Relaxed crystal structures

Hf5MoN6 (C2/m), relaxed in r2SCAN:
{"group": "C2/m", "cell": {"a": 5.514, "b": 9.551, "c": 5.49, "beta": 109.17}, "sites": [["Hf", "2a", 0, 0, 0], ["Hf", "4g", 0, 0.3427, 0], ["Hf", "4h", 0, 0.1658, 0.5], ["Mo", "2d", 0, 0.5, 0.5], ["N", "4i", 0.2394, 0, 0.747], ["N", "8j", 0.2434, 0.1723, 0.2439]]}

CrHfN (P4/nmm), relaxed in r2SCAN:
{"group": "P4/nmm", "origin": 2, "cell": {"a": 3.132, "c": 7.458}, "sites": [["Cr", "2c", 0.25, 0.25, 0.0814], ["N", "2c", 0.25, 0.25, 0.3613], ["Hf", "2c", 0.25, 0.25, 0.6646]]}

MnMoN (P4/nmm), relaxed in r2SCAN:
{"group": "P4/nmm", "origin": 2, "cell": {"a": 3.011, "c": 7.397}, "sites": [["Mn", "2c", 0.25, 0.25, 0.0973], ["N", "2c", 0.25, 0.25, 0.3713], ["Mo", "2c", 0.25, 0.25, 0.674]]}

MnHf2MoN2 (P4mm), relaxed in r2SCAN:
{"group": "P4mm", "cell": {"a": 3.167, "c": 7.544}, "sites": [["Mn", "1a", 0, 0, 0], ["N", "1a", 0, 0, 0.2697], ["Hf", "1b", 0.5, 0.5, 0.2507], ["Hf", "1a", 0, 0, 0.5737], ["N", "1b", 0.5, 0.5, 0.5431], ["Mo", "1b", 0.5, 0.5, 0.8327]]}

MnHf2MoN2 (Pmma), relaxed in r2SCAN:
{"group": "Pmma", "cell": {"a": 4.495, "b": 4.453, "c": 7.613}, "sites": [["Mn", "2e", 0.25, 0, 0.0863], ["Mo", "2f", 0.25, 0.5, 0.9179], ["N", "2e", 0.25, 0, 0.3639], ["N", "2f", 0.25, 0.5, 0.6331], ["Hf", "2e", 0.25, 0, 0.6652], ["Hf", "2f", 0.25, 0.5, 0.341]]}

Mn2Hf3MoN3 (Cmme), relaxed in r2SCAN:
{"group": "Cmme", "cell": {"a": 4.499, "b": 13.36, "c": 7.621}, "sites": [["Mo", "4g", 0, 0.25, 0.0843], ["Mn", "8m", 0, 0.0831, 0.9115], ["N", "4g", 0, 0.25, 0.3702], ["N", "8m", 0, 0.0822, 0.6375], ["Hf", "4g", 0, 0.25, 0.6595], ["Hf", "8m", 0, 0.0838, 0.3402]]}

Mn2Hf3MoN3 (Cmme), relaxed in PBEsol:
{"group": "Cmme", "cell": {"a": 4.385, "b": 13.108, "c": 7.44}, "sites": [["Mo", "4g", 0, 0.25, 0.0813], ["Mn", "8m", 0, 0.0812, 0.9159], ["N", "4g", 0, 0.25, 0.366], ["N", "8m", 0, 0.0829, 0.6419], ["Hf", "4g", 0, 0.25, 0.6624], ["Hf", "8m", 0, 0.0815, 0.3326]]}

CrHf3N3 (P4/mmm), relaxed in r2SCAN:
{"group": "P4/mmm", "cell": {"a": 3.17, "c": 8.356}, "sites": [["Cr", "1a", 0, 0, 0], ["N", "2g", 0, 0, 0.2415], ["Hf", "2h", 0.5, 0.5, 0.2078], ["Hf", "1b", 0, 0, 0.5], ["N", "1d", 0.5, 0.5, 0.5]]}

CrHf2N2 (I4/mmm), relaxed in r2SCAN:
{"group": "I4/mmm", "cell": {"a": 3.174, "c": 12.122}, "sites": [["Cr", "2a", 0, 0, 0], ["N", "4e", 0, 0, 0.167], ["Hf", "4e", 0, 0, 0.3513]]}

CrHf4N3 (Pbcm), relaxed in r2SCAN:
{"group": "Pbcm", "cell": {"a": 3.181, "b": 5.507, "c": 25.167}, "sites": [["Cr", "4d", 0.2154, 0.087, 0.25], ["Hf", "8e", 0.2497, 0.0833, 0.0535], ["Hf", "8e", 0.2511, 0.7489, 0.1561], ["N", "4c", 0.7504, 0.25, 0], ["N", "8e", 0.2497, 0.0836, 0.6035]]}

Mn2Hf3MoN3 (P4/nmm), relaxed in r2SCAN:
{"group": "P4/nmm", "origin": 2, "cell": {"a": 3.178, "c": 22.648}, "sites": [["Mo", "2c", 0.25, 0.25, 0.0306], ["N", "2c", 0.25, 0.25, 0.1273], ["Hf", "2c", 0.25, 0.25, 0.8843], ["Hf", "2c", 0.25, 0.25, 0.2223], ["N", "2c", 0.25, 0.25, 0.7766], ["N", "2c", 0.25, 0.25, 0.3187], ["Hf", "2c", 0.25, 0.25, 0.6721], ["Mn", "2c", 0.25, 0.25, 0.4088], ["Mn", "2c", 0.25, 0.25, 0.5337]]}

Mn2Hf3MoN3 (P4/mmm), relaxed in r2SCAN:
{"group": "P4/mmm", "cell": {"a": 3.176, "c": 11.048}, "sites": [["Mo", "1a", 0, 0, 0], ["Mn", "2h", 0.5, 0.5, 0.1205], ["N", "2h", 0.5, 0.5, 0.3023], ["Hf", "2g", 0, 0, 0.2835], ["Hf", "1d", 0.5, 0.5, 0.5], ["N", "1b", 0, 0, 0.5]]}
